Relaxed crystal structures

MoMn3AlAs4 (Ama2), relaxed in r2SCAN+rVV10:
{"group": "Ama2", "cell": {"a": 5.376, "b": 14.682, "c": 8.197}, "sites": [["Mo", "4b", 0.25, 0.1538, 0], ["Mn", "4a", 0, 0, 0.0695], ["Mn", "8c", 0.0025, 0.2577, 0.764], ["Al", "4b", 0.25, 0.4887, 0.0197], ["As", "4b", 0.25, 0.0968, 0.2914], ["As", "4b", 0.25, 0.1123, 0.7157], ["As", "4b", 0.25, 0.322, 0.0305], ["As", "4b", 0.25, 0.3451, 0.5165]]}

MoMn3AlAs4 (Cm), relaxed in r2SCAN+rVV10:
{"group": "Cm", "cell": {"a": 6.433, "b": 3.839, "c": 12.953, "beta": 90.76}, "sites": [["Mo", "2a", 0, 0, 0], ["Mn", "2a", 0.006, 0, 0.2294], ["Mn", "2a", 0.0082, 0, 0.7797], ["Mn", "2a", 0.3418, 0, 0.5762], ["Al", "2a", 0.6932, 0, 0.4516], ["As", "2a", 0.3439, 0, 0.8896], ["As", "2a", 0.3541, 0, 0.3632], ["As", "2a", 0.6682, 0, 0.1182], ["As", "2a", 0.6753, 0, 0.6655]]}

MoMn3AlAs4 (Cm), relaxed in r2SCAN+rVV10:
{"group": "Im", "cell": {"a": 9.209, "b": 3.484, "c": 9.855, "beta": 91.63}, "sites": [["Mo", "2a", 0, 0, 0], ["Al", "2a", 0.3057, 0, 0.4042], ["Mn", "2a", 0.7083, 0, 0.6065], ["Mn", "2a", 0.6246, 0, 0.3098], ["Mn", "2a", 0.3918, 0, 0.7062], ["As", "2a", 0.0813, 0, 0.2578], ["As", "2a", 0.943, 0, 0.7408], ["As", "2a", 0.7268, 0, 0.081], ["As", "2a", 0.2796, 0, 0.9359]]}

MoMn3AlAs4 (Pm), relaxed in r2SCAN+rVV10:
{"group": "Pm", "cell": {"a": 6.58, "b": 3.816, "c": 51.568, "beta": 90.92}, "sites": [["Al", "1a", 0, 0, 0.997], ["Mo", "1b", 0.7192, 0.5, 0.9946], ["Mo", "1a", 0.4181, 0, 0.9895], ["Mo", "1b", 0.1036, 0.5, 0.9653], ["Mo", "1a", 0.7937, 0, 0.9531], ["Mo", "1b", 0.5195, 0.5, 0.9508], ["Mo", "1a", 0.2117, 0, 0.9358], ["Mo", "1b", 0.8884, 0.5, 0.9138], ["Mo", "1a", 0.605, 0, 0.9101], ["Al", "1b", 0.3123, 0.5, 0.9042], ["As", "1b", 0.2214, 0.5, 0.0163], ["As", "1a", 0.6742, 0, 0.0288], ["As", "1a", 0.0602, 0, 0.8866], ["As", "1b", 0.6153, 0.5, 0.8765], ["Al", "1a", 0.1159, 0, 0.8376], ["Al", "1b", 0.6182, 0.5, 0.8305], ["As", "1a", 0.4369, 0, 0.8157], ["As", "1b", 0.9599, 0.5, 0.817], ["Al", "1a", 0.4342, 0, 0.7685], ["Al", "1b", 0.9454, 0.5, 0.7695], ["As", "1a", 0.1004, 0, 0.7503], ["As", "1b", 0.6065, 0.5, 0.7517], ["Al", "1a", 0.0966, 0, 0.7033], ["Al", "1b", 0.5992, 0.5, 0.7045], ["As", "1a", 0.7589, 0, 0.6833], ["As", "1b", 0.2638, 0.5, 0.6834], ["Mn", "1a", 0.3301, 0, 0.0518], ["Mn", "1b", 0.8888, 0.5, 0.0498], ["Mn", "1a", 0.3632, 0, 0.1054], ["Mn", "1b", 0.8493, 0.5, 0.1056], ["Mn", "1a", 0.3629, 0, 0.1605], ["Mn", "1b", 0.8647, 0.5, 0.1604], ["Mn", "1a", 0.3698, 0, 0.2147], ["Mn", "1b", 0.8711, 0.5, 0.2146], ["Mn", "1a", 0.3776, 0, 0.269], ["Mn", "1b", 0.8768, 0.5, 0.2689], ["Mn", "1a", 0.3836, 0, 0.3232], ["Mn", "1b", 0.884, 0.5, 0.3231], ["Mn", "1a", 0.3906, 0, 0.3774], ["Mn", "1b", 0.8906, 0.5, 0.3774], ["Mn", "1a", 0.3976, 0, 0.4316], ["Mn", "1b", 0.8973, 0.5, 0.4316], ["Mn", "1a", 0.4043, 0, 0.4859], ["Mn", "1b", 0.9044, 0.5, 0.4859], ["Mn", "1a", 0.4112, 0, 0.5401], ["Mn", "1b", 0.9113, 0.5, 0.5401], ["Mn", "1a", 0.4178, 0, 0.594], ["Mn", "1b", 0.9182, 0.5, 0.594], ["Mn", "1a", 0.4255, 0, 0.6491], ["Mn", "1b", 0.9244, 0.5, 0.6491], ["As", "1a", 0.021, 0, 0.0803], ["As", "1b", 0.5187, 0.5, 0.0787], ["As", "1a", 0.6927, 0, 0.1342], ["As", "1b", 0.1965, 0.5, 0.1328], ["As", "1a", 0.0337, 0, 0.1874], ["As", "1b", 0.5333, 0.5, 0.1875], ["As", "1a", 0.7073, 0, 0.2418], ["As", "1b", 0.2076, 0.5, 0.2419], ["As", "1a", 0.0467, 0, 0.296], ["As", "1b", 0.547, 0.5, 0.296], ["As", "1a", 0.7211, 0, 0.3503], ["As", "1b", 0.2207, 0.5, 0.3503], ["As", "1a", 0.0603, 0, 0.4045], ["As", "1b", 0.5604, 0.5, 0.4044], ["As", "1a", 0.7346, 0, 0.4587], ["As", "1b", 0.2346, 0.5, 0.4587], ["As", "1a", 0.074, 0, 0.513], ["As", "1b", 0.5742, 0.5, 0.513], ["As", "1a", 0.7483, 0, 0.5671], ["As", "1b", 0.2484, 0.5, 0.5671], ["As", "1a", 0.0875, 0, 0.621], ["As", "1b", 0.5879, 0.5, 0.6208]]}

MoMn3AlAs4 (Pm), relaxed in r2SCAN+rVV10:
{"group": "Pm", "cell": {"a": 6.397, "b": 3.619, "c": 51.812, "beta": 91.9}, "sites": [["Al", "1a", 0.13, 0, 0.0066], ["As", "1b", 0.4169, 0.5, 0.0235], ["Mo", "1a", 0.7437, 0, 0.0279], ["Mo", "1a", 0.2514, 0, 0.0553], ["As", "1b", 0.9247, 0.5, 0.0594], ["Al", "1a", 0.656, 0, 0.0768], ["Al", "1b", 0.3933, 0.5, 0.0892], ["As", "1a", 0.1072, 0, 0.1052], ["Mo", "1b", 0.7906, 0.5, 0.1108], ["Mo", "1b", 0.2786, 0.5, 0.1375], ["Al", "1a", 0.5687, 0, 0.1314], ["As", "1a", 0.13, 0, 0.1674], ["As", "1b", 0.6635, 0.5, 0.1628], ["Al", "1b", 0.8647, 0.5, 0.9936], ["As", "1a", 0.5776, 0, 0.9767], ["Mo", "1b", 0.251, 0.5, 0.9723], ["Mo", "1b", 0.7432, 0.5, 0.9449], ["As", "1a", 0.07, 0, 0.9408], ["Al", "1b", 0.3391, 0.5, 0.9234], ["Al", "1a", 0.602, 0, 0.911], ["As", "1b", 0.8886, 0.5, 0.895], ["Mo", "1a", 0.2036, 0, 0.8893], ["Mo", "1a", 0.7148, 0, 0.8633], ["Al", "1b", 0.4231, 0.5, 0.8681], ["As", "1b", 0.8347, 0.5, 0.8315], ["As", "1a", 0.3124, 0, 0.8374], ["As", "1a", 0.4971, 0, 0.2223], ["As", "1b", -0.0031, 0.5, 0.2219], ["As", "1a", 0.175, 0, 0.2777], ["As", "1b", 0.6768, 0.5, 0.2776], ["As", "1a", 0.5284, 0, 0.3331], ["As", "1b", 0.0276, 0.5, 0.333], ["As", "1a", 0.2055, 0, 0.3885], ["As", "1b", 0.706, 0.5, 0.3885], ["As", "1a", 0.5583, 0, 0.444], ["As", "1b", 0.058, 0.5, 0.4441], ["As", "1a", 0.2357, 0, 0.4997], ["As", "1b", 0.7358, 0.5, 0.4996], ["As", "1a", 0.5883, 0, 0.5552], ["As", "1b", 0.0883, 0.5, 0.5552], ["As", "1a", 0.2656, 0, 0.6107], ["As", "1b", 0.7658, 0.5, 0.6108], ["As", "1a", 0.6186, 0, 0.6661], ["As", "1b", 0.1177, 0.5, 0.6661], ["As", "1a", 0.2956, 0, 0.7217], ["As", "1b", 0.795, 0.5, 0.7216], ["As", "1a", 0.6421, 0, 0.7779], ["As", "1b", 0.152, 0.5, 0.7765], ["Mn", "1a", 0.8129, 0, 0.1938], ["Mn", "1b", 0.3316, 0.5, 0.1936], ["Mn", "1a", 0.8382, 0, 0.2499], ["Mn", "1b", 0.335, 0.5, 0.2501], ["Mn", "1a", 0.8514, 0, 0.3052], ["Mn", "1b", 0.3528, 0.5, 0.3053], ["Mn", "1a", 0.867, 0, 0.3608], ["Mn", "1b", 0.3667, 0.5, 0.3608], ["Mn", "1a", 0.882, 0, 0.4163], ["Mn", "1b", 0.3819, 0.5, 0.4163], ["Mn", "1a", 0.897, 0, 0.4719], ["Mn", "1b", 0.3968, 0.5, 0.4718], ["Mn", "1a", 0.912, 0, 0.5275], ["Mn", "1b", 0.412, 0.5, 0.5275], ["Mn", "1a", 0.9268, 0, 0.583], ["Mn", "1b", 0.4273, 0.5, 0.583], ["Mn", "1a", 0.9423, 0, 0.6384], ["Mn", "1b", 0.4417, 0.5, 0.6384], ["Mn", "1a", 0.9573, 0, 0.6939], ["Mn", "1b", 0.4561, 0.5, 0.6938], ["Mn", "1a", 0.969, 0, 0.7493], ["Mn", "1b", 0.4736, 0.5, 0.7492], ["Mn", "1a", -0.0068, 0, 0.8051], ["Mn", "1b", 0.4845, 0.5, 0.808]]}

MoMn3AlAs4 (P4/m), relaxed in r2SCAN+rVV10:
{"group": "P4/m", "cell": {"a": 13.174, "c": 3.466}, "sites": [["Al", "1a", 0, 0, 0], ["Al", "1c", 0.5, 0.5, 0], ["Al", "2f", 0, 0.5, 0.5], ["Mo", "4k", 0.1608, 0.9596, 0.5], ["As", "4j", 0.175, 0.1095, 0], ["Mn", "4k", 0.6595, 0.4627, 0.5], ["As", "4j", 0.669, 0.6073, 0], ["Mn", "4j", 0.6594, 0.9679, 0], ["Mn", "4j", 0.5345, 0.1565, 0], ["As", "4k", 0.6659, 0.1115, 0.5], ["As", "4k", 0.3894, 0.1628, 0.5]]}

MoMn3AlAs4 (P21/m), relaxed in r2SCAN+rVV10:
{"group": "P2_1/m", "cell": {"a": 6.54, "b": 3.78, "c": 50.364, "beta": 91.13}, "sites": [["Mo", "2e", 0.1297, 0.25, 0.0002], ["Mo", "2e", 0.4481, 0.75, 0.0144], ["Mo", "2e", 0.7581, 0.25, 0.0396], ["Mo", "2e", 0.0693, 0.75, 0.0453], ["Al", "2e", 0.342, 0.25, 0.0458], ["As", "2e", 0.5532, 0.75, 0.0675], ["As", "2e", 0.0103, 0.25, 0.08], ["Mn", "2e", 0.6672, 0.25, 0.1037], ["Mn", "2e", 0.2256, 0.75, 0.1021], ["As", "2e", 0.3605, 0.25, 0.1332], ["As", "2e", 0.8586, 0.75, 0.1312], ["Mn", "2e", 0.7045, 0.25, 0.159], ["Mn", "2e", 0.1893, 0.75, 0.1592], ["As", "2e", 0.0347, 0.25, 0.1884], ["As", "2e", 0.5379, 0.75, 0.187], ["Mn", "2e", 0.7062, 0.25, 0.2163], ["Mn", "2e", 0.2073, 0.75, 0.2163], ["As", "2e", 0.3783, 0.25, 0.2445], ["As", "2e", 0.8771, 0.75, 0.2448], ["Al", "2e", 0.7151, 0.25, 0.2732], ["Al", "2e", 0.2157, 0.75, 0.2731], ["As", "2e", 0.0532, 0.25, 0.3011], ["As", "2e", 0.5533, 0.75, 0.3011], ["Mn", "2e", 0.7241, 0.25, 0.3299], ["Mn", "2e", 0.2244, 0.75, 0.3299], ["As", "2e", 0.3951, 0.25, 0.3588], ["As", "2e", 0.8952, 0.75, 0.3588], ["Mn", "2e", 0.733, 0.25, 0.3865], ["Mn", "2e", 0.2328, 0.75, 0.3865], ["As", "2e", 0.0704, 0.25, 0.4143], ["As", "2e", 0.5706, 0.75, 0.4142], ["Mn", "2e", 0.7414, 0.25, 0.4431], ["Mn", "2e", 0.2415, 0.75, 0.4431], ["As", "2e", 0.4124, 0.25, 0.4717], ["As", "2e", 0.9124, 0.75, 0.4717], ["Al", "2e", 0.7499, 0.25, 0.5]]}

MoMn3AlAs4 (Pm), relaxed in r2SCAN+rVV10:
{"group": "Pm", "cell": {"a": 7.12, "b": 3.71, "c": 12.488, "beta": 88.71}, "sites": [["Mo", "1a", 0.068, 0, 0.066], ["Mo", "1b", 0.9645, 0.5, 0.897], ["Mn", "1a", 0.6826, 0, -0.0448], ["Mn", "1b", 0.3585, 0.5, 0.9554], ["As", "1b", 0.8311, 0.5, 0.0835], ["As", "1a", 0.4243, 0, 0.093], ["As", "1a", 0.1872, 0, 0.8534], ["As", "1b", 0.6303, 0.5, 0.8118], ["Mn", "1a", 0.7268, 0, 0.2191], ["Mn", "1b", 0.2776, 0.5, 0.2092], ["Mn", "1a", 0.8648, 0, 0.7335], ["Mn", "1b", 0.2967, 0.5, 0.7185], ["As", "1a", 0.0728, 0, 0.2804], ["As", "1b", 0.5659, 0.5, 0.3158], ["Al", "1a", 0.0512, 0, 0.4795], ["Al", "1b", 0.5563, 0.5, 0.5079], ["As", "1a", 0.3561, 0, 0.5707], ["As", "1b", 0.8826, 0.5, 0.5671]]}

MoMn3AlAs4 (P3m1), relaxed in r2SCAN+rVV10:
{"group": "P3m1", "cell": {"a": 3.936, "c": 100.409}, "sites": [["As", "1b", "1/3", "2/3", 0], ["As", "1c", "2/3", "1/3", 0.0284], ["As", "1b", "1/3", "2/3", 0.0558], ["As", "1c", "2/3", "1/3", 0.0832], ["As", "1b", "1/3", "2/3", 0.1106], ["As", "1c", "2/3", "1/3", 0.138], ["As", "1b", "1/3", "2/3", 0.1654], ["As", "1c", "2/3", "1/3", 0.1927], ["As", "1b", "1/3", "2/3", 0.2201], ["As", "1c", "2/3", "1/3", 0.2475], ["As", "1b", "1/3", "2/3", 0.2749], ["As", "1c", "2/3", "1/3", 0.3023], ["As", "1b", "1/3", "2/3", 0.3297], ["As", "1c", "2/3", "1/3", 0.3571], ["As", "1b", "1/3", "2/3", 0.3845], ["As", "1c", "2/3", "1/3", 0.4119], ["As", "1b", "1/3", "2/3", 0.4393], ["As", "1c", "2/3", "1/3", 0.4667], ["As", "1b", "1/3", "2/3", 0.4941], ["As", "1c", "2/3", "1/3", 0.5215], ["As", "1b", "1/3", "2/3", 0.5489], ["As", "1c", "2/3", "1/3", 0.5762], ["As", "1b", "1/3", "2/3", 0.6037], ["As", "1c", "2/3", "1/3", 0.6307], ["As", "1b", "1/3", "2/3", 0.6624], ["Mn", "1a", 0, 0, 0.0148], ["Mn", "1a", 0, 0, 0.0422], ["Mn", "1a", 0, 0, 0.0695], ["Mn", "1a", 0, 0, 0.0968], ["Mn", "1a", 0, 0, 0.1243], ["Mn", "1a", 0, 0, 0.1517], ["Mn", "1a", 0, 0, 0.1791], ["Mn", "1a", 0, 0, 0.2064], ["Mn", "1a", 0, 0, 0.2338], ["Mn", "1a", 0, 0, 0.2612], ["Mn", "1a", 0, 0, 0.2886], ["Mn", "1a", 0, 0, 0.316], ["Mn", "1a", 0, 0, 0.3434], ["Mn", "1a", 0, 0, 0.3708], ["Mn", "1a", 0, 0, 0.3982], ["Mn", "1a", 0, 0, 0.4256], ["Mn", "1a", 0, 0, 0.453], ["Mn", "1a", 0, 0, 0.4804], ["Mn", "1a", 0, 0, 0.5078], ["Mn", "1a", 0, 0, 0.5352], ["Mn", "1a", 0, 0, 0.5626], ["Mn", "1a", 0, 0, 0.5899], ["Mn", "1a", 0, 0, 0.6173], ["Mn", "1a", 0, 0, 0.645], ["Al", "1c", "2/3", "1/3", 0.6723], ["As", "1c", "2/3", "1/3", 0.6966], ["Al", "1a", 0, 0, 0.7051], ["As", "1a", 0, 0, 0.7295], ["Al", "1b", "1/3", "2/3", 0.738], ["As", "1b", "1/3", "2/3", 0.7623], ["Al", "1c", "2/3", "1/3", 0.7708], ["As", "1c", "2/3", "1/3", 0.7952], ["Al", "1a", 0, 0, 0.8037], ["As", "1a", 0, 0, 0.828], ["Al", "1b", "1/3", "2/3", 0.8366], ["As", "1b", "1/3", "2/3", 0.8611], ["Al", "1a", 0, 0, 0.8695], ["As", "1a", 0, 0, 0.8942], ["Mo", "1b", "1/3", "2/3", 0.9062], ["Mo", "1c", "2/3", "1/3", 0.9157], ["Mo", "1a", 0, 0, 0.9265], ["Mo", "1b", "1/3", "2/3", 0.9361], ["Al", "1c", "2/3", "1/3", 0.9465], ["Mo", "1a", 0, 0, 0.9569], ["Mo", "1b", "1/3", "2/3", 0.9665], ["Mo", "1c", "2/3", "1/3", 0.9772], ["Mo", "1a", 0, 0, 0.9871]]}

MoMn3AlAs4 (Cm), relaxed in r2SCAN+rVV10:
{"group": "Cm", "cell": {"a": 119.645, "b": 3.77, "c": 5.691, "beta": 90.48}, "sites": [["Mn", "2a", 0, 0, 0.25], ["Mn", "2a", 0.0057, 0, 0.7388], ["Mn", "2a", 0.5298, 0, 0.2206], ["Mn", "2a", 0.5281, 0, 0.722], ["Mn", "2a", 0.0558, 0, 0.2293], ["Mn", "2a", 0.0562, 0, 0.7287], ["Mn", "2a", 0.5828, 0, 0.2335], ["Mn", "2a", 0.5828, 0, 0.7333], ["Mn", "2a", 0.1096, 0, 0.2377], ["Mn", "2a", 0.1096, 0, 0.7377], ["Mn", "2a", 0.6364, 0, 0.2428], ["Mn", "2a", 0.6365, 0, 0.7427], ["Mn", "2a", 0.1633, 0, 0.2473], ["Mn", "2a", 0.1633, 0, 0.7473], ["Mn", "2a", 0.6901, 0, 0.2519], ["Mn", "2a", 0.6901, 0, 0.752], ["Mn", "2a", 0.2169, 0, 0.2568], ["Mn", "2a", 0.2169, 0, 0.7567], ["Mn", "2a", 0.7438, 0, 0.2613], ["Mn", "2a", 0.7438, 0, 0.7616], ["Mn", "2a", 0.2706, 0, 0.2662], ["Mn", "2a", 0.2706, 0, 0.7662], ["Mn", "2a", 0.7974, 0, 0.2677], ["Mn", "2a", 0.7974, 0, 0.7741], ["As", "2a", 0.5108, 0, 0.0001], ["As", "2a", 0.038, 0, -0.0354], ["As", "2a", 0.5648, 0, -0.0178], ["As", "2a", 0.0916, 0, -0.0151], ["As", "2a", 0.6185, 0, -0.0106], ["As", "2a", 0.1453, 0, -0.0055], ["As", "2a", 0.6721, 0, -0.0011], ["As", "2a", 0.199, 0, 0.0036], ["As", "2a", 0.7258, 0, 0.0084], ["As", "2a", 0.2526, 0, 0.013], ["As", "2a", 0.7794, 0, 0.0177], ["As", "2a", 0.3066, 0, 0.0226], ["As", "2a", 0.4949, 0, 0.5528], ["As", "2a", 0.0209, 0, 0.4476], ["As", "2a", 0.547, 0, 0.4839], ["As", "2a", 0.0739, 0, 0.4808], ["As", "2a", 0.6008, 0, 0.486], ["As", "2a", 0.1276, 0, 0.4912], ["As", "2a", 0.6544, 0, 0.4956], ["As", "2a", 0.1812, 0, 0.5003], ["As", "2a", 0.7081, 0, 0.5051], ["As", "2a", 0.2349, 0, 0.5099], ["As", "2a", 0.7617, 0, 0.5146], ["As", "2a", 0.2885, 0, 0.5194], ["As", "2a", 0.815, 0, 0.5239], ["Mo", "2a", 0.3248, 0, 0.2776], ["Mo", "2a", 0.3247, 0, 0.774], ["Mo", "2a", 0.8372, 0, 0.5285], ["Al", "2a", 0.8366, 0, 0.0284], ["Mo", "2a", 0.3488, 0, 0.2814], ["Mo", "2a", 0.3488, 0, 0.7826], ["Mo", "2a", 0.8608, 0, 0.0328], ["Al", "2a", 0.8609, 0, 0.533], ["Mo", "2a", 0.3723, 0, 0.2797], ["Mo", "2a", 0.3729, 0, 0.7734], ["As", "2a", 0.8824, 0, 0.0088], ["Al", "2a", 0.8965, 0, 0.3124], ["As", "2a", 0.3928, 0, 0.5621], ["Al", "2a", 0.4109, 0, 0.7912], ["As", "2a", 0.9124, 0, 0.0523], ["Al", "2a", 0.9293, 0, 0.2948], ["As", "2a", 0.4279, 0, 0.5559], ["Al", "2a", 0.4451, 0, 0.7974], ["As", "2a", 0.946, 0, 0.0585], ["Al", "2a", 0.9631, 0, 0.2998], ["As", "2a", 0.4619, 0, 0.5601], ["Al", "2a", 0.4785, 0, 0.8102], ["As", "2a", 0.9803, 0, 0.0715]]}

MoMn3AlAs4 (C2/m), relaxed in r2SCAN+rVV10:
{"group": "C2/m", "cell": {"a": 29.139, "b": 3.67, "c": 5.774, "beta": 96.93}, "sites": [["Mn", "2a", 0, 0, 0], ["Mn", "2c", 0, 0, 0.5], ["Mn", "4i", 0.6111, 0, 0.0648], ["Mn", "4i", 0.6124, 0, 0.5688], ["As", "4i", 0.5373, 0, 0.7728], ["As", "4i", 0.0738, 0, 0.2964], ["As", "4i", 0.1493, 0, 0.8373], ["As", "4i", 0.6867, 0, 0.354], ["Mo", "4i", 0.2246, 0, 0.626], ["Al", "4i", 0.2261, 0, 0.0985]]}

MoMn3AlAs4 (Pmn21), relaxed in r2SCAN+rVV10:
{"group": "Pmn2_1", "cell": {"a": 3.707, "b": 58.794, "c": 5.777}, "sites": [["Mn", "2a", 0, 0.0274, 0.2464], ["Mn", "2a", 0, 0.0274, 0.7465], ["Mn", "2a", 0, 0.9179, 0.2462], ["Mn", "2a", 0, 0.9178, 0.7462], ["Mn", "2a", 0, 0.1369, 0.2468], ["Mn", "2a", 0, 0.137, 0.7467], ["Mn", "2a", 0, 0.8082, 0.2468], ["Mn", "2a", 0, 0.8084, 0.7464], ["Mn", "2a", 0, 0.247, 0.2459], ["Mn", "2a", 0, 0.2458, 0.7458], ["Mn", "2a", 0, 0.696, 0.2551], ["Mn", "2a", 0, 0.7014, 0.75], ["As", "2a", 0, 0.9543, 0.4964], ["As", "2a", 0, 0.9909, -0.0035], ["As", "2a", 0, 0.8448, 0.4966], ["As", "2a", 0, 0.8814, -0.0032], ["As", "2a", 0, 0.7354, 0.4855], ["As", "2a", 0, 0.7719, -0.0065], ["As", "2a", 0, 0.6632, -0.0257], ["As", "2a", 0, 0.1004, -0.0041], ["As", "2a", 0, 0.0639, 0.4962], ["As", "2a", 0, 0.21, -0.0018], ["As", "2a", 0, 0.1734, 0.4972], ["As", "2a", 0, 0.3192, 0.0247], ["As", "2a", 0, 0.2828, 0.5141], ["Mo", "2a", 0, 0.361, 0.2441], ["Mo", "2a", 0, 0.351, 0.7481], ["Al", "2a", 0, 0.6196, 0.0362], ["Al", "2a", 0, 0.6223, 0.4776], ["Mo", "2a", 0, 0.4022, 0.283], ["Mo", "2a", 0, 0.4043, 0.7735], ["As", "2a", 0, 0.5775, 0.5201], ["Al", "2a", 0, 0.5474, 0.8094], ["As", "2a", 0, 0.4445, 0.5645], ["Al", "2a", 0, 0.4801, 0.7931], ["As", "2a", 0, 0.5146, 0.5538]]}

MoMn3AlAs4 (Cmc21), relaxed in r2SCAN+rVV10:
{"group": "Cmc2_1", "cell": {"a": 3.772, "b": 119.655, "c": 5.702}, "sites": [["Mo", "4a", 0, 0, 0.2534], ["Mo", "4a", 0, 0.5117, 0.5028], ["Al", "4a", 0, 0.5122, 0.0027], ["Mo", "4a", 0, 0.0239, 0.2541], ["Mo", "4a", 0, 0.0239, 0.75], ["As", "4a", 0, 0.5337, 0.5021], ["Mn", "4a", 0, 0.5513, 0.2483], ["Mn", "4a", 0, 0.5513, 0.7552], ["As", "4a", 0, 0.0421, 0.0019], ["As", "4a", 0, 0.0602, 0.5015], ["Mn", "4a", 0, 0.0781, 0.2517], ["Mn", "4a", 0, 0.0781, 0.7516], ["As", "4a", 0, 0.5692, 0.002], ["As", "4a", 0, 0.5869, 0.5015], ["Mn", "4a", 0, 0.6049, 0.2522], ["Mn", "4a", 0, 0.6049, 0.7526], ["As", "4a", 0, 0.096, 0.0022], ["As", "4a", 0, 0.1137, 0.5014], ["Mn", "4a", 0, 0.1318, 0.2531], ["Mn", "4a", 0, 0.1316, 0.7532], ["As", "4a", 0, 0.6228, 0.0045], ["As", "4a", 0, 0.6405, 0.5046], ["Mn", "4a", 0, 0.6581, 0.251], ["Mn", "4a", 0, 0.6587, 0.7514], ["As", "4a", 0, 0.1497, 0.9989], ["As", "4a", 0, 0.1671, 0.4926], ["Mn", "4a", 0, 0.1867, 0.2613], ["Mn", "4a", 0, 0.1839, 0.759], ["As", "4a", 0, 0.6766, 0.0149], ["As", "4a", 0, 0.6931, 0.5299], ["As", "4a", 0, 0.2064, 0.0619], ["Al", "4a", 0, 0.7089, 0.8014], ["Al", "4a", 0, 0.2239, 0.2904], ["As", "4a", 0, 0.7253, 0.5509], ["As", "4a", 0, 0.241, 0.0524], ["Al", "4a", 0, 0.7421, 0.7916]]}

MoMn3AlAs4 (P21/m), relaxed in r2SCAN+rVV10:
{"group": "P2_1/m", "cell": {"a": 8.692, "b": 3.554, "c": 19.322, "beta": 98.2}, "sites": [["Mo", "2e", 0.1409, 0.25, 0.4144], ["Mo", "2e", 0.3582, 0.25, 0.5761], ["Mn", "2e", 0.0083, 0.25, 0.824], ["Mn", "2e", 0.2427, 0.25, 0.7289], ["Mn", "2e", 0.2408, 0.25, 0.2685], ["Mn", "2e", 0.4867, 0.25, 0.1802], ["Mn", "2e", 0.654, 0.25, 0.0538], ["Mn", "2e", 0.8443, 0.25, 0.9474], ["Al", "2e", 0.0556, 0.25, 0.543], ["Al", "2e", 0.4264, 0.25, 0.3792], ["As", "2e", 0.1411, 0.25, 0.9591], ["As", "2e", 0.1854, 0.25, 0.1436], ["As", "2e", 0.5329, 0.25, 0.7148], ["As", "2e", 0.5404, 0.25, 0.9235], ["As", "2e", 0.6485, 0.25, 0.5288], ["As", "2e", 0.7804, 0.25, 0.1802], ["As", "2e", 0.8174, 0.25, 0.3697], ["As", "2e", 0.9269, 0.25, 0.6874]]}
